Relaxed structures from a DFT study of Ta(OEt)5 adsorbed on hydroxylated α-Al2O3(0001), with 15.3 bridging OH per nm²

They can include metastable forms and reference structures, such as a clean host or a free molecule. Learned potentials proposed many of the starting structures, and made any amorphous part.

A slab (Al49C10H46O89Ta), relaxed in r2SCAN+rVV10 with the first 35 atoms held:
195
Lattice="12.5758 0 0 -6.2879 10.891 0 0 0 31" pbc="T T F"
Al 0.001 0 5
Al 8.085 1.556 5
Al 3.594 3.112 5
Al -0.897 4.668 5
Al 7.187 6.224 5
Al 2.696 7.78 5
Al -1.796 9.335 5
O 11.002 0.59 5.137
O 1.299 1.069 5.137
O 3.871 1.453 5.137
O 6.511 2.146 5.137
O 9.383 2.625 5.137
O -0.621 3.009 5.137
O 2.019 3.702 5.137
O 4.892 4.181 5.137
O 7.464 4.565 5.137
O -2.472 5.258 5.137
O 0.401 5.737 5.137
O 2.972 6.121 5.137
O 5.612 6.814 5.137
O -4.091 7.293 5.137
O -1.519 7.677 5.137
O 1.121 8.369 5.137
O 3.994 8.848 5.137
O 6.565 9.233 5.137
O -3.37 9.925 5.137
O -0.498 10.404 5.137
O 2.074 10.789 5.137
Al 5.391 1.038 6.002
Al 0.899 2.594 6.002
Al 8.984 4.149 6.002
Al 4.492 5.705 6.002
Al 0.001 7.261 6.002
Al -4.49 8.817 6.002
Al 3.594 10.373 6.002
Al 2.696 0.52 6.281
Al 10.78 2.075 6.28
Al 6.288 3.631 6.28
Al 1.797 5.187 6.281
Al -2.693 6.742 6.281
Al 5.39 8.298 6.281
Al 0.899 9.854 6.281
O 4.275 0.064 7.283
O 6.788 0.558 7.277
O 9.597 0.932 7.278
O -0.217 1.62 7.277
O 2.298 2.115 7.276
O 5.105 2.487 7.28
O 7.867 3.178 7.279
O 10.381 3.672 7.277
O 0.615 4.045 7.278
O 3.377 4.733 7.279
O 5.891 5.227 7.277
O 8.7 5.601 7.28
O -1.115 6.288 7.282
O 1.399 6.782 7.28
O 4.208 7.157 7.28
O 6.971 7.844 7.28
O -3.092 8.339 7.281
O -0.283 8.712 7.281
O 2.478 9.399 7.282
O 4.991 9.894 7.277
O -4.773 10.267 7.278
Al 8.084 1.555 8.146
Al 7.187 6.222 8.15
Al -6.285 10.89 8.145
Al 3.593 3.11 8.152
Al -0.897 4.665 8.154
Al 2.696 7.776 8.155
Al -1.794 9.333 8.154
Al 5.382 1.038 8.613
Al 0.898 2.595 8.61
Al 8.982 4.152 8.61
Al 4.488 5.705 8.611
Al -0.001 7.259 8.614
Al -4.491 8.818 8.612
Al 3.588 10.37 8.609
O 8.36 0.119 9.464
O 11.181 0.474 9.466
O 1.112 0.966 9.46
O 3.865 1.674 9.47
O 6.695 2.033 9.464
O 9.194 2.522 9.46
O -0.629 3.228 9.452
O 2.208 3.588 9.464
O 4.708 4.076 9.461
O 7.464 4.789 9.463
O -2.289 5.141 9.476
O 0.212 5.629 9.468
O 2.971 6.343 9.466
O 5.798 6.701 9.467
O 8.301 7.187 9.468
O -1.52 7.9 9.467
O 1.305 8.255 9.474
O 3.806 8.743 9.469
O 6.562 9.453 9.456
O -3.191 9.813 9.479
O -0.684 10.299 9.469
Al 2.686 0.516 10.406
Al 10.777 2.072 10.373
Al 6.29 3.631 10.379
Al 1.796 5.182 10.396
Al -2.69 6.739 10.389
Al 5.39 8.295 10.382
Al 0.901 9.851 10.389
Al 12.556 0.015 10.707
Al 8.059 1.576 10.713
Al 3.575 3.131 10.721
Al -0.912 4.68 10.731
Al 7.168 6.245 10.72
Al 2.674 7.795 10.731
Al -1.818 9.357 10.725
O 0.634 4.214 11.542
O 6.942 0.444 11.614
H 4.836 0.607 11.632
O 9.598 1.111 11.573
O -0.414 1.546 11.611
O 2.45 2.01 11.629
H 0.338 2.163 11.593
O 5.122 2.654 11.556
O 7.664 3.096 11.629
O -2.028 3.54 11.626
O 3.184 4.656 11.624
O 6.042 5.113 11.606
H 3.933 5.277 11.631
O 8.707 5.766 11.575
O -1.321 6.207 11.631
O 1.553 6.665 11.617
O 4.221 7.323 11.57
O 6.772 7.77 11.624
O -2.939 8.223 11.618
H 7.521 8.391 11.632
O -0.276 8.879 11.574
O 2.275 9.322 11.635
O 5.151 9.774 11.613
O -4.782 10.459 11.583
O -2.207 10.884 11.631
H 8.413 3.716 11.652
H -0.561 6.814 11.65
H 3.028 9.936 11.659
H 7.358 0.16 12.432
H -1.589 3.201 12.413
H 6.428 4.83 12.438
H 1.931 6.329 12.434
H -2.535 7.93 12.439
H 5.589 9.479 12.417
H 9.696 1.483 12.45
H 2.844 1.704 12.451
H 5.3 2.934 12.452
H 0.829 4.227 12.487
H 8.862 6.047 12.476
H 4.384 7.588 12.474
H -0.107 9.148 12.476
H -4.782 10.804 12.487
H 11.045 0.334 13.494
H -1.231 4.612 13.819
H -3.078 10.426 13.826
H 4.432 4.222 13.867
H -4.772 8.592 13.902
H 4.522 1.685 14.025
H 0.32 6.507 14.016
O 1.37 0.325 14.337
O 0.615 3.847 14.35
H 9.119 1.636 14.507
C 10.96 0.495 14.571
H 5.972 3.626 14.554
C -3.804 10.37 14.646
H 2.614 10.771 14.649
C 4.892 3.707 14.715
C -0.534 4.641 14.663
C -4.292 8.946 14.816
O -0.816 1.603 14.915
C 4.283 2.328 14.884
C -0.113 6.072 14.918
C 9.515 0.727 14.97
O 2.894 2.425 15.022
H -3.448 8.286 15.041
Ta 1.027 2.104 15.083
H 5.063 10.488 15.067
H -0.986 6.67 15.194
H -1.048 4.223 15.537
H 4.723 4.31 15.609
H -5.006 8.876 15.64
H -3.313 10.718 15.564
H 0.615 6.125 15.73
H 4.693 1.835 15.775
H 9.417 0.838 16.052
O 0.951 2.113 16.968
H 5.979 10.635 17.211
H -1.051 2.107 17.459
C -0.092 1.778 17.874
C -0.109 0.288 18.136
H -5.437 10.848 18.532
H 0.096 2.335 18.797
H 11.687 0.038 18.859

The free adsorbate (C10H25O5Ta), relaxed in r2SCAN+rVV10:
41
C10H25O5Ta
Ta -0.281 0.308 -0.335
C -0.916 -1.325 2.959
C -0.722 0.149 2.67
O 0.116 0.332 1.542
H -1.546 -1.466 3.841
H -1.397 -1.819 2.112
H 0.045 -1.809 3.139
H -1.688 0.635 2.492
H -0.243 0.647 3.519
C -4.455 0.081 -0.613
C -3.293 -0.544 0.132
O -2.153 0.267 0.036
H -4.207 0.201 -1.668
H -4.69 1.063 -0.201
H -5.341 -0.552 -0.533
H -3.054 -1.531 -0.286
H -3.55 -0.681 1.19
C 0.693 -3.33 -0.775
C 0.356 -2.284 -1.817
O -0.55 -1.333 -1.293
H 1.168 -2.864 0.091
H -0.212 -3.838 -0.437
H 1.378 -4.077 -1.183
H -0.119 -2.75 -2.687
H 1.265 -1.778 -2.16
C 1.055 3.802 -0.567
C 0.697 2.858 -1.695
O -0.312 1.948 -1.288
H 0.179 4.366 -0.246
H 1.438 3.241 0.288
H 1.825 4.506 -0.889
H 0.311 3.411 -2.557
H 1.579 2.292 -2.015
C 3.911 0.73 -0.204
C 2.808 -0.28 0.042
O 1.618 0.125 -0.578
H 4.837 0.41 0.277
H 4.097 0.841 -1.273
H 3.631 1.704 0.2
H 2.621 -0.391 1.119
H 3.104 -1.262 -0.349
